Relaxed crystal structures

TiMoN2 (R-3m), relaxed in r2SCAN:
{"group": "R-3m", "cell": {"a": 2.993, "c": 15.078}, "sites": [["Ti", "3a", 0, 0, 0], ["Mo", "3b", 0, 0, 0.5], ["N", "6c", 0, 0, 0.2558]]}

Ti3MoN4 (I-43m), relaxed in r2SCAN:
{"group": "I-43m", "cell": {"a": 8.517}, "sites": [["Ti", "24g", 0.1311, 0.1311, 0.3766], ["Mo", "8c", 0.8606, 0.8606, 0.8606], ["N", "8c", 0.1261, 0.1261, 0.1261], ["N", "24g", 0.1231, 0.1231, 0.6141]]}

Ti3WN4 (I-43m), relaxed in r2SCAN:
{"group": "I-43m", "cell": {"a": 8.521}, "sites": [["Ti", "24g", 0.1319, 0.1319, 0.3794], ["W", "8c", 0.8605, 0.8605, 0.8605], ["N", "8c", 0.1228, 0.1228, 0.1228], ["N", "24g", 0.1218, 0.1218, 0.6165]]}

Ti5Ta3N8 (Im-3m), relaxed in r2SCAN:
{"group": "Im-3m", "cell": {"a": 8.605}, "sites": [["Ta", "12e", 0.2589, 0, 0], ["Ti", "8c", 0.25, 0.25, 0.25], ["Ti", "12d", 0.25, 0, 0.5], ["N", "2a", 0, 0, 0], ["N", "6b", 0, 0.5, 0.5], ["N", "24h", 0, 0.2522, 0.2522]]}

Ti13Ta3N16 (Pm-3m), relaxed in r2SCAN:
{"group": "Pm-3m", "cell": {"a": 8.539}, "sites": [["Ta", "6e", 0.2566, 0, 0], ["Ti", "6f", 0.2503, 0.5, 0.5], ["Ti", "8g", 0.2539, 0.2539, 0.2539], ["Ti", "12h", 0.2547, 0.5, 0], ["N", "1a", 0, 0, 0], ["N", "1b", 0.5, 0.5, 0.5], ["N", "3c", 0, 0.5, 0.5], ["N", "3d", 0.5, 0, 0], ["N", "12i", 0, 0.2529, 0.2529], ["N", "12j", 0.5, 0.2507, 0.2507]]}

Ti13Nb3N16 (Pm-3m), relaxed in r2SCAN:
{"group": "Pm-3m", "cell": {"a": 8.542}, "sites": [["Nb", "6e", 0.2537, 0, 0], ["Ti", "6f", 0.2511, 0.5, 0.5], ["Ti", "8g", 0.2513, 0.2513, 0.2513], ["Ti", "12h", 0.2527, 0.5, 0], ["N", "1a", 0, 0, 0], ["N", "1b", 0.5, 0.5, 0.5], ["N", "3c", 0, 0.5, 0.5], ["N", "3d", 0.5, 0, 0], ["N", "12i", 0, 0.2557, 0.2557], ["N", "12j", 0.5, 0.2506, 0.2506]]}

Ti13Ta2NbN16 (P4/mmm), relaxed in r2SCAN:
{"group": "P4/mmm", "cell": {"a": 8.538, "c": 8.543}, "sites": [["Ta", "4l", 0.2546, 0, 0], ["Nb", "2g", 0, 0, 0.2553], ["Ti", "4o", 0.2511, 0.5, 0.5], ["Ti", "2h", 0.5, 0.5, 0.2502], ["Ti", "8r", 0.2526, 0.2526, 0.2538], ["Ti", "4n", 0.2548, 0.5, 0], ["Ti", "4m", 0.2532, 0, 0.5], ["Ti", "4i", 0, 0.5, 0.2552], ["N", "1a", 0, 0, 0], ["N", "1d", 0.5, 0.5, 0.5], ["N", "1c", 0.5, 0.5, 0], ["N", "2e", 0, 0.5, 0.5], ["N", "1b", 0, 0, 0.5], ["N", "2f", 0, 0.5, 0], ["N", "4j", 0.2529, 0.2529, 0], ["N", "8s", 0.2559, 0, 0.2529], ["N", "4k", 0.2505, 0.2505, 0.5], ["N", "8t", 0.2507, 0.5, 0.2508]]}

Ti26Ta3Nb3N32 (R3m), relaxed in r2SCAN:
{"group": "R3m", "cell": {"a": 12.078, "c": 14.794}, "sites": [["Ta", "9b", 0.914, 0.086, 0.084], ["Nb", "9b", 0.0838, 0.9162, 0.915], ["Ti", "9b", 0.0832, 0.9168, 0.417], ["Ti", "9b", 0.9169, 0.0831, 0.5832], ["Ti", "3a", 0, 0, 0.2545], ["Ti", "3a", 0, 0, 0.7494], ["Ti", "9b", 0.169, 0.831, 0.0838], ["Ti", "9b", 0.8322, 0.1678, 0.9153], ["Ti", "18c", 0.0023, 0.252, 0.2518], ["Ti", "18c", 0.9969, 0.7489, 0.7487], ["N", "3a", 0, 0, 0.0047], ["N", "3a", 0, 0, 0.5001], ["N", "9b", 0.1667, 0.8333, 0.3333], ["N", "9b", 0.8336, 0.1664, 0.1661], ["N", "9b", 0.084, 0.916, 0.1681], ["N", "9b", 0.9146, 0.0854, 0.8291], ["N", "18c", 0.2548, 0.001, 0.0011], ["N", "9b", 0.9168, 0.0832, 0.3336], ["N", "9b", 0.083, 0.917, 0.6662], ["N", "18c", 0.084, 0.6667, 0.1668]]}

Ti26Ta3Nb3N32 (R32), relaxed in r2SCAN:
{"group": "R32", "cell": {"a": 12.073, "c": 14.789}, "sites": [["Ta", "9d", 0.2496, 0, 0], ["Nb", "9d", 0.5018, 0, 0], ["Ti", "9d", 0.7485, 0, 0], ["Ti", "3a", 0, 0, 0], ["Ti", "3b", 0, 0, 0.5], ["Ti", "9e", 0.2476, 0, 0.5], ["Ti", "9e", 0.5023, 0, 0.5], ["Ti", "9e", 0.75, 0, 0.5], ["Ti", "18f", 0.0836, 0.1649, 0.1678], ["Ti", "18f", 0.9195, 0.836, 0.3332], ["N", "6c", 0, 0, 0.2502], ["N", "18f", 0.1654, 0.0839, 0.0835], ["N", "18f", 0.8364, 0.918, 0.418], ["N", "18f", 0.168, 0.3341, 0.0838], ["N", "18f", -0.0024, 0.2475, 0.2476], ["N", "18f", -0.0033, 0.7483, 0.2486]]}
